Relaxed surfaces of Na2Si3O7 (Cmc21)

Miller indices refer to the conventional cell with roughly a = 20.6 Å, b = 6.5 Å, c = 4.9 Å. A slab's termination, or an adsorbate's site, needn't be the most stable one. Unless it was free, the lattice is the bulk crystal's, which may come from another functional.

A (100) slab (4 Na, 14 O and 6 Si atoms), relaxed in r2SCAN:
24
Lattice="4.9072 0 0 0 6.517 0 0 0 23.3326" pbc="T T F"
Na 0.199 0.968 7.561
Na 2.652 5.549 7.561
O 2.819 1.225 7.752
O 0.365 5.292 7.752
O 0.96 2.819 8.683
O 3.413 3.698 8.683
Si 2.524 2.326 8.847
Si 0.07 4.191 8.847
O 2.757 1.81 10.367
O 0.304 4.707 10.367
O 0.915 0.422 11.666
Si 2.455 0.918 11.666
Si 0.001 5.599 11.666
O 3.369 6.095 11.666
O 2.757 1.81 12.965
O 0.304 4.707 12.965
Si 2.524 2.326 14.486
Si 0.07 4.191 14.486
O 0.96 2.819 14.65
O 3.413 3.698 14.65
O 2.819 1.225 15.58
O 0.365 5.292 15.58
Na 0.199 0.968 15.771
Na 2.652 5.549 15.771

A (021) slab (16 Na, 56 O and 24 Si atoms), relaxed in r2SCAN with the first 39 atoms held:
96
Lattice="11.7811 0 0 5.8905 10.3262 0 0 0 26.4332" pbc="T T F"
Si 3.284 2.803 11.202
Si 9.175 7.523 11.202
Na 9.006 4.256 11.252
Na 14.896 6.07 11.252
O 11.28 0 11.449
Si 6.351 2.803 11.386
Si 12.242 7.523 11.386
Na 12.131 4.256 11.523
Na 6.24 6.07 11.523
O 6.446 1.305 11.993
O 12.337 9.021 11.993
O 8.743 0 12.064
O 6.683 3.954 12.425
O 12.574 6.372 12.425
Si 7.199 0 12.544
Si 10.239 0 12.686
O 3.313 2.946 12.839
O 9.204 7.38 12.839
O 10.148 3.954 13.208
O 4.257 6.372 13.208
O 12.547 2.946 13.439
O 6.657 7.38 13.439
O 10.455 1.305 13.594
O 16.345 9.021 13.594
Si 10.977 2.803 13.917
Si 5.087 7.523 13.917
Na 4.918 4.256 13.966
Na 10.808 6.07 13.966
Si 2.263 2.803 14.1
Si 8.154 7.523 14.1
O 7.192 0 14.164
Na 8.043 4.256 14.237
Na 13.933 6.07 14.237
O 2.358 1.305 14.707
O 8.249 9.021 14.707
O 4.655 0 14.779
O 2.595 3.954 15.14
O 8.486 6.372 15.14
Si 3.111 0 15.258
O 11.412 3.004 7.392
Na 5.211 5.109 7.425
Na 11.104 5.215 7.411
O 5.522 7.319 7.392
O 8.673 2.252 7.779
O 14.565 8.077 7.78
O 7.207 4.607 8.091
O 13.095 5.724 8.085
Si 10.235 2.521 8.295
Si 16.126 7.803 8.296
Na 13.389 3.475 8.381
Na 7.502 6.857 8.378
Si 8.049 3.458 8.729
Si 13.938 6.871 8.727
O 9.577 10.299 8.671
O 9.656 3.857 9.204
O 3.763 6.466 9.201
O 10.628 1.336 9.341
O 16.525 8.982 9.347
O 1.133 0.002 9.387
Si 17.267 10.325 9.825
Si 8.593 10.321 9.893
O 7.415 2.88 10.147
O 13.304 7.448 10.145
O 2.334 3.902 10.575
O 8.226 6.42 10.58
O 4.855 3.04 10.791
O 10.743 7.293 10.791
O 2.84 1.288 10.892
O 8.715 9.036 10.909
Si 12.018 10.239 15.354
O 5.154 7.396 15.547
O 10.92 2.953 15.555
O 5.968 3.82 16.064
O 12.096 6.271 16.072
O 0.45 0.531 16.318
Si 6.892 2.611 16.304
O 8.432 2.833 16.251
O 14.459 7.598 16.338
O 12.172 8.935 16.301
O 6.373 1.138 16.424
Si 12.891 7.534 16.521
Na 6.592 5.976 16.67
Na 12.604 4.032 16.813
O 2.98 0.033 16.892
Si 10.013 2.79 16.906
Na 9.937 6.038 16.932
Si 16.045 7.536 16.917
Na 3.709 3.992 17.19
Si 1.68 0.931 17.442
Si 11.224 0.119 17.534
O 16.34 9.022 17.527
O 10.087 1.305 17.584
O 2.076 2.421 17.705
O 10.236 4.052 17.792
O 4.528 6.251 17.765
O 0.682 0.222 18.628

A (311) slab (16 Na, 56 O and 24 Si atoms), relaxed in r2SCAN with the first 36 atoms held:
96
Lattice="8.158 0 0 0.3487 11.8831 0 0 0 28.3027" pbc="T T F"
O 4.294 5.417 11.812
Na 6.461 8.749 11.925
O 0.449 5.33 11.965
O 2.37 7.172 12.044
Si 4.003 6.986 12.083
O 7.577 0.113 12.536
O 5.586 10.833 12.541
Si 1.051 0.175 12.716
O 5.72 3.392 12.729
Si 1.049 6.567 12.819
O 2.058 10.627 12.902
O 8.189 7.761 13.048
O 4.661 7.556 13.408
Si 6.604 11.638 13.452
Na 3.943 9.743 13.844
O 1.342 1.209 13.926
Si 5.15 2.644 14.044
O 3.532 2.688 13.967
O 5.655 1.121 14.08
O 1.621 5.932 14.223
Na 0.906 9.355 14.526
Na 6.546 7.197 14.65
O 7.176 10.755 14.714
Si 2.236 2.21 14.806
O 1.342 3.477 15.218
Na 3.509 6.809 15.331
O 5.655 3.39 15.371
Si 1.051 5.046 15.49
O 7.577 5.233 15.451
O 2.634 8.893 15.948
O 4.974 10.056 15.942
O 2.768 1.453 16.136
Si 6.606 10.118 16.122
Si 6.255 4.627 16.226
O 7.264 8.687 16.308
O 5.237 5.821 16.454
O 8.041 7.644 7.687
O 4.911 2.175 7.886
Na 7.01 2.515 8.104
Na 5.148 11.393 8.099
Na 1.213 10.867 8.297
O 5.359 8.092 8.523
O 7.087 10.141 8.489
Si 6.959 8.576 8.599
Si 0.817 7.162 8.979
O 2.427 7.52 8.97
O 0.124 0.927 9.122
O 2.548 1.953 9.117
O 3.403 9.905 9.205
Si 4.203 2.011 9.293
O 0.596 5.605 9.346
Si 3.881 8.397 9.304
O 4.701 0.682 10.018
Si 1.208 1.724 9.965
O 7.956 8.105 9.976
Na 7.02 11.831 10.344
O 0.566 3.185 10.39
O 4.375 3.279 10.361
O 6.554 4.672 10.548
Si 8.175 4.676 10.572
O 4.401 7.954 10.811
Na 3.843 11.261 11.153
O 1.597 0.864 11.333
Si 5.226 4.158 11.363
Na 1.411 9.115 11.371
O 1.796 5.614 16.744
Si 3.657 9.66 16.887
Na 1.12 7.716 17.201
O 6.932 11.214 17.301
Si 2.242 0.682 17.453
O 3.053 11.044 17.476
O 0.635 0.774 17.595
O 6.804 4.028 17.631
Na 6.143 7.411 17.846
Na 3.61 5.328 18.024
O 4.163 8.8 18.183
Si 7.382 0.359 18.269
O 6.577 1.66 18.712
O 2.919 1.391 18.757
O 4.677 3.34 19.012
Si 6.377 3.272 18.997
O 2.354 7.046 19.005
O 4.93 6.663 19.534
Si 3.832 7.775 19.45
Si 3.393 2.633 19.609
O 7.974 11.357 19.635
O 0.788 8.967 19.683
Si 7.62 9.817 19.857
O 6.264 9.175 20.104
O 7.001 3.899 20.281
Si 1.619 7.677 20.36
O 2.592 3.204 20.768
O 3.08 8.357 20.818
Na 6.584 6.175 20.888
Na 0.838 4.448 21.112
O 0.692 6.733 21.183

A (111) slab (12 Na, 42 O and 18 Si atoms), relaxed in r2SCAN with the first 24 atoms held:
72
Lattice="8.158 0 0 -2.6031 10.5106 0 0 0 25.7902" pbc="T T F"
O 1.621 4.165 11.268
Na 6.546 5.5 11.261
O 4.974 8.624 11.557
Si -1.552 8.741 11.707
O 2.634 7.525 11.94
Na 3.509 5.354 12.032
O 3.532 1.013 12.077
Si 5.15 0.996 12.164
O -0.894 7.448 12.348
Si 3.652 8.583 12.54
O -1.261 10.111 12.518
O -0.581 3.901 12.656
O 3.052 10.078 12.691
Si 1.051 3.738 12.753
Si 2.236 0.833 13.026
O 1.342 2.165 13.005
O 5.655 2.133 13.178
O 5.237 4.783 13.414
Na 0.991 6.916 13.525
Si 6.255 3.579 13.586
O 1.709 4.706 13.822
O 4.224 8.156 14.02
Na 6.112 6.77 14.296
O 2.768 0.547 14.529
Na 3.763 7.099 7.058
O 4.559 5.076 7.387
O -0.254 9.306 7.725
O 6.464 1.827 8.231
Na 6.443 5.951 8.219
O 5.51 8.12 8.156
Si 1.217 9.461 8.303
O 4.253 0.441 8.526
Si -0.12 1.695 8.466
O 2.154 8.257 8.488
O 0.373 0.213 8.705
Si -1.638 9.194 8.668
Si 4.017 4.603 8.798
O 2.364 4.764 8.821
O 4.22 2.966 9.083
Si 5.124 1.688 9.175
O 0.615 2.828 9.258
O -0.067 5.42 9.607
Si 1.097 4.363 9.733
Na 3.926 7.551 9.851
O 4.658 5.427 10.017
O -0.961 8.922 10.139
O 5.666 1.256 10.622
Na 0.828 7.262 10.631
O 6.868 3.358 15.071
Na 3.565 5.184 15.109
O 2.067 7.849 15.354
O -0.352 6.98 15.506
Si 3.647 8.186 15.592
O 0.589 0.013 15.832
Si 2.174 0.119 15.995
O 3.731 9.691 16.17
O 4.399 7.003 16.345
O 4.754 2.634 16.415
Si 0.732 7.78 16.365
Na 0.474 4.907 16.454
Si 6.386 3.004 16.613
O 0.31 9.362 16.591
Si 7.51 0.029 16.945
Si 3.268 2.768 16.882
O 2.478 1.415 16.985
O 7.036 1.59 17.047
O 2.625 4.157 17.055
O 6.635 4.271 17.493
Na 6.444 6.59 17.492
O 1.027 6.994 17.704
Na 3.02 6.252 18.11
O 5.353 9.85 18.29

A (110) slab (8 Na, 28 O and 12 Si atoms), relaxed in r2SCAN:
48
Lattice="4.9072 0 0 0 10.8281 0 0 0 27.1801" pbc="T T F"
Na 2.708 4.783 7.433
O 1.231 8.586 7.453
O 2.907 2.693 7.68
O 2.652 0.013 8.354
Si 2.164 9.337 8.395
Si 2.5 1.634 8.744
O 0.936 1.76 9.22
O 2.831 5.781 9.477
Na 0.175 5.155 9.723
O 2.798 8.545 9.653
O 3.364 1.811 10.159
Si 2.541 7.078 10.352
Si 0.039 1.99 10.542
O 0.99 6.973 10.892
O 0.262 3.446 11.185
Na 2.652 3.69 11.395
O 0.425 0.802 11.591
O 3.442 7.117 11.727
Si 0.08 7.486 12.168
O 0.273 9.086 12.233
Si 0.009 10.595 12.735
O 3.357 10.772 13.125
Na 0.224 4.351 13.289
O 0.373 6.7 13.515
O 2.827 4.128 13.665
Na 2.678 6.477 13.891
O 0.903 0.056 14.055
Si 2.462 0.233 14.445
O 2.727 1.742 14.947
Si 2.533 3.342 15.012
O 0.989 3.711 15.453
O 2.878 10.026 15.59
Na 0.199 7.138 15.785
O 2.716 7.382 15.995
O 3.443 3.855 16.288
Si 2.493 8.838 16.638
Si 0.088 3.75 16.829
O 0.91 9.017 17.021
O 0.344 2.283 17.527
Na 2.628 5.673 17.457
O 0.377 5.047 17.703
O 3.389 9.068 17.96
Si 0.047 9.194 18.436
Si 4.618 1.491 18.785
O 0.198 10.815 18.826
O 0.453 8.135 19.5
O 3.684 2.242 19.727
Na 0.254 6.045 19.747

A (011) slab (24 Na, 84 O and 36 Si atoms), relaxed in r2SCAN with the first 48 atoms held:
144
Lattice="8.158 0 0 0 20.6524 0 0 0 25.727" pbc="T T F"
O 2.371 0 11.33
Si 0.754 0 11.419
O 6.485 2.946 11.361
O 6.485 17.707 11.361
Si 4.853 2.803 11.486
Si 4.853 17.849 11.486
Na 4.912 6.07 11.652
Na 4.912 14.582 11.652
O 0.666 3.954 11.941
O 1.679 7.38 11.908
O 5.739 10.326 11.866
O 1.679 13.272 11.908
O 0.666 16.698 11.941
O 4.561 1.305 12.027
O 4.561 19.347 12.027
O 0.248 1.305 12.203
O 0.248 19.347 12.203
Si 3.668 0 12.296
Si 7.806 2.803 12.334
Si 7.806 17.849 12.334
O 4.194 3.954 12.356
Na 7.949 6.07 12.437
Na 7.949 14.582 12.437
O 4.194 16.698 12.356
O 3.882 7.38 13.321
O 7.926 10.326 13.29
O 3.882 13.272 13.321
Si 2.25 7.523 13.446
Si 6.309 10.326 13.379
Si 2.25 13.129 13.446
Na 2.309 4.256 13.612
Na 2.309 16.396 13.612
O 3.136 0 13.826
O 7.234 2.946 13.868
O 6.221 6.372 13.901
O 6.221 14.28 13.901
O 7.234 17.707 13.868
O 1.958 9.021 13.987
O 1.958 11.632 13.987
O 5.803 9.021 14.163
O 5.803 11.632 14.163
O 1.591 6.372 14.316
Si 5.203 7.523 14.294
Si 1.065 10.326 14.256
Si 5.203 13.129 14.294
O 1.591 14.28 14.316
Na 5.346 4.256 14.397
Na 5.346 16.396 14.397
O 4.31 2.6 7.446
O 4.31 18.053 7.446
O 0.273 0 7.468
Na 0.944 8.674 7.58
Na 0.944 11.978 7.58
O 7.133 7.312 7.971
O 2.462 10.326 7.991
O 7.133 13.34 7.971
O 6.448 4.042 8.297
Na 0.176 5.158 8.333
Na 0.176 15.495 8.333
O 6.448 16.611 8.297
Si 1.524 0 8.521
Si 7.191 0 8.544
Si 3.097 2.753 8.528
Si 5.603 2.778 8.456
Si 3.097 17.9 8.528
Si 5.603 17.874 8.456
O 2.391 1.294 8.635
O 6.344 1.32 8.625
O 2.114 3.929 8.604
Na 5.246 6.117 8.616
Na 5.246 14.535 8.616
O 2.114 16.723 8.604
O 6.344 19.333 8.625
O 2.391 19.359 8.635
O 4.921 10.326 9.32
Si 3.266 10.326 9.364
O 0.992 7.356 9.462
Si 7.455 7.523 9.521
Si 7.455 13.13 9.521
O 0.992 13.297 9.462
O 0.296 0 9.789
O 4.403 2.792 9.798
O 4.403 17.861 9.798
O 7.183 9.061 10.021
O 7.183 11.591 10.021
O 3.417 6.456 10.067
O 3.417 14.196 10.067
O 2.879 9.054 10.302
Si 6.225 10.326 10.286
O 2.879 11.598 10.302
Si 2.325 7.558 10.389
Si 2.325 13.095 10.389
O 6.809 6.459 10.508
O 6.809 14.193 10.508
Na 2.285 4.668 10.705
Na 2.285 15.985 10.705
O 5.365 0 15.101
O 1.271 2.754 15.243
O 1.271 17.899 15.243
Si 3.767 0 15.314
Na 7.889 5.8 15.311
Na 7.889 14.852 15.311
Si 7.804 2.731 15.421
Si 7.804 17.922 15.421
O 3.572 3.916 15.54
O 3.572 16.736 15.54
O 0.627 10.326 15.849
O 4.736 7.418 15.879
O 4.736 13.235 15.879
O 7.411 1.298 16.045
O 7.411 19.355 16.045
O 3.296 1.301 16.133
O 3.296 19.352 16.133
Si 2.628 2.822 16.192
Si 2.628 17.83 16.192
Si 6.477 0 16.32
O 7.264 3.937 16.297
O 7.264 16.715 16.297
O 7.13 7.513 17.044
O 7.13 13.14 17.044
O 2.95 10.326 17.186
Si 5.46 7.409 17.324
Si 1.315 10.326 17.274
Si 5.46 13.243 17.324
Na 3.319 5.261 17.402
Na 3.319 15.392 17.402
Si 4.474 10.326 17.555
O 5.739 0 17.73
O 2.386 3.107 17.754
Si 0.372 7.514 17.771
Si 0.372 13.139 17.771
O 2.386 17.546 17.754
O 5.216 9.008 17.865
O 5.216 11.644 17.865
Na 4.425 1.799 18.08
Na 0.402 4.018 18.123
O 1.171 6.256 18.086
O 0.899 8.994 18.105
O 0.899 11.658 18.105
O 1.171 14.396 18.086
Na 0.402 16.634 18.123
Na 4.425 18.853 18.08
O 5.036 6.367 18.366
O 5.036 14.286 18.366

A (010) slab (16 Na, 56 O and 24 Si atoms), relaxed in r2SCAN:
96
Lattice="4.9072 0 0 0 20.6524 0 0 0 26.9633" pbc="T T F"
O 0.69 0 7.375
O 3.314 7.531 7.51
O 3.314 13.122 7.51
Na 0.182 4.233 7.852
Na 0.182 16.42 7.852
Si 4.67 7.604 8.22
Si 4.67 13.049 8.22
Si 1.929 0 8.253
O 2.859 3.925 8.292
O 2.859 16.727 8.292
O 0.481 9.008 8.531
O 0.481 11.645 8.531
O 2.681 1.279 8.822
O 2.681 19.373 8.822
O 0.395 6.35 8.922
O 0.395 14.303 8.922
Na 2.593 6.012 9.093
Na 2.593 14.64 9.093
Si 2.5 2.817 9.342
Si 2.5 17.835 9.342
Si 0.15 10.326 9.4
O 0.921 3.007 9.794
O 0.921 17.645 9.794
O 3.514 10.326 9.873
O 3.375 2.894 10.737
O 1.046 10.326 10.739
O 3.375 17.758 10.737
Si 0.051 2.804 11.172
Na 0.275 6.014 11.198
Si 2.591 10.326 11.208
Na 0.275 14.638 11.198
Si 0.051 17.849 11.172
O 2.884 6.388 11.441
O 2.884 14.264 11.441
O 0.373 1.301 11.694
O 0.373 19.351 11.694
O 2.88 9.014 12.082
O 2.88 11.638 12.082
O 0.343 3.948 12.231
O 0.343 16.704 12.231
Na 2.683 4.262 12.495
Na 2.683 16.39 12.495
Si 0.051 0 12.578
Si 2.606 7.485 12.552
Si 2.606 13.167 12.552
O 3.41 0 13.042
O 1.044 7.297 13.041
O 1.044 13.356 13.041
O 0.956 0 13.922
O 3.498 7.297 13.923
O 3.498 13.356 13.923
Si 2.505 0 14.385
Si 0.153 7.485 14.412
Si 0.153 13.167 14.412
Na 0.229 4.262 14.469
Na 0.229 16.39 14.469
O 2.797 3.948 14.733
O 2.797 16.704 14.733
O 0.427 9.014 14.881
O 0.427 11.638 14.881
O 2.827 1.301 15.27
O 2.827 19.351 15.27
O 0.431 6.388 15.522
O 0.431 14.264 15.522
Si 2.505 2.804 15.792
Na 2.729 6.014 15.765
Si 0.138 10.326 15.755
Na 2.729 14.638 15.765
Si 2.505 17.849 15.792
O 0.921 2.894 16.227
O 3.5 10.326 16.224
O 0.921 17.758 16.227
O 1.06 10.326 17.09
O 3.375 3.007 17.17
O 3.375 17.645 17.17
Si 0.046 2.817 17.621
Si 2.603 10.326 17.563
Si 0.046 17.835 17.621
Na 0.14 6.012 17.87
Na 0.14 14.64 17.87
O 2.849 6.35 18.041
O 2.849 14.303 18.041
O 0.227 1.279 18.142
O 0.227 19.373 18.142
O 2.935 9.008 18.432
O 2.935 11.645 18.432
Si 4.383 0 18.711
O 0.405 3.925 18.671
Si 2.217 7.604 18.743
Si 2.217 13.049 18.743
O 0.405 16.727 18.671
Na 2.635 4.233 19.111
Na 2.635 16.42 19.111
O 0.861 7.531 19.453
O 0.861 13.122 19.453
O 3.143 0 19.588
